Relaxed surfaces of Au2Cs2Pd (Cmce)

Miller indices refer to the conventional cell with roughly a = 5.5 Å, b = 12.3 Å, c = 8.8 Å. A slab's termination, or an adsorbate's site, needn't be the most stable one. Unless it was free, the lattice is the bulk crystal's, which may come from another functional.

A (010) slab with OH added as an adsorbate (Au16Cs16HOPd8), relaxed in r2SCAN+rVV10 with the first 20 atoms held:
42
Lattice="5.4978 8.8399 0 -5.4978 8.8399 0 0 0 26.4911" pbc="T T F"
Cs -2.749 4.995 6.846
Cs 2.749 4.995 6.846
Cs 0 8.265 6.846
Cs 0 17.105 6.846
Au -1.374 2.21 8.223
Au 1.374 2.21 8.223
Au -1.374 11.05 8.223
Au 1.374 11.05 8.223
Pd 0 4.414 8.994
Pd -2.749 8.846 8.994
Pd 2.749 8.846 8.994
Pd 0 13.254 8.994
Au -4.123 6.63 9.688
Au -1.374 6.63 9.688
Au 1.374 6.63 9.688
Au 4.123 6.63 9.688
Cs 0 0.788 11.017
Cs 0 9.628 11.017
Cs -2.749 12.472 11.017
Cs 2.749 12.472 11.017
Cs 0 14.047 12.928
Cs 0 5.231 12.989
Cs -2.722 8.062 12.958
Cs 2.722 8.062 12.958
Au -1.369 2.218 14.274
Au 1.369 2.218 14.274
Au -1.384 11.058 14.313
Au 1.384 11.058 14.313
Pd 0 17.628 14.795
Pd -2.723 4.451 14.937
Pd 2.723 4.451 14.937
Pd 0 8.86 14.983
Au -1.368 15.462 15.699
Au 1.368 15.462 15.699
Au -1.386 6.682 15.762
Au 1.386 6.682 15.762
Cs 0 12.628 17.103
Cs 0 3.871 17.26
Cs -3.124 9.459 17.31
Cs 3.124 9.459 17.31
O 0 1.5 18.737
H 0 1.222 19.658

A (010) slab with OH added as an adsorbate (Au16Cs16HOPd8), relaxed in r2SCAN+rVV10 with the first 20 atoms held:
42
Lattice="5.4978 8.8399 0 -5.4978 8.8399 0 0 0 26.4911" pbc="T T F"
Cs -2.749 4.995 6.846
Cs 2.749 4.995 6.846
Cs 0 8.265 6.846
Cs 0 17.105 6.846
Au -1.374 2.21 8.223
Au 1.374 2.21 8.223
Au -1.374 11.05 8.223
Au 1.374 11.05 8.223
Pd 0 4.414 8.994
Pd -2.749 8.846 8.994
Pd 2.749 8.846 8.994
Pd 0 13.254 8.994
Au -4.123 6.63 9.688
Au -1.374 6.63 9.688
Au 1.374 6.63 9.688
Au 4.123 6.63 9.688
Cs 0 0.788 11.017
Cs 0 9.628 11.017
Cs -2.749 12.472 11.017
Cs 2.749 12.472 11.017
Cs 0.011 5.206 12.992
Cs -2.732 8.064 12.96
Cs 2.738 8.054 12.992
Cs -0.017 14.036 12.96
Au -1.374 2.21 14.302
Au 1.369 2.208 14.321
Au 1.38 11.052 14.321
Au -1.374 11.05 14.362
Pd -2.733 4.464 14.885
Pd -0.016 17.636 14.885
Pd 2.739 4.421 14.989
Pd 0.01 8.839 14.989
Au -4.123 6.63 15.709
Au -1.385 6.665 15.747
Au -1.364 15.435 15.747
Au 1.374 6.63 15.761
Cs -2.987 9.454 17.213
Cs 0.238 12.646 17.213
Cs -0.137 3.859 17.332
Cs 2.886 9.401 17.332
O -1.374 2.21 19.136
H -1.374 2.21 20.097
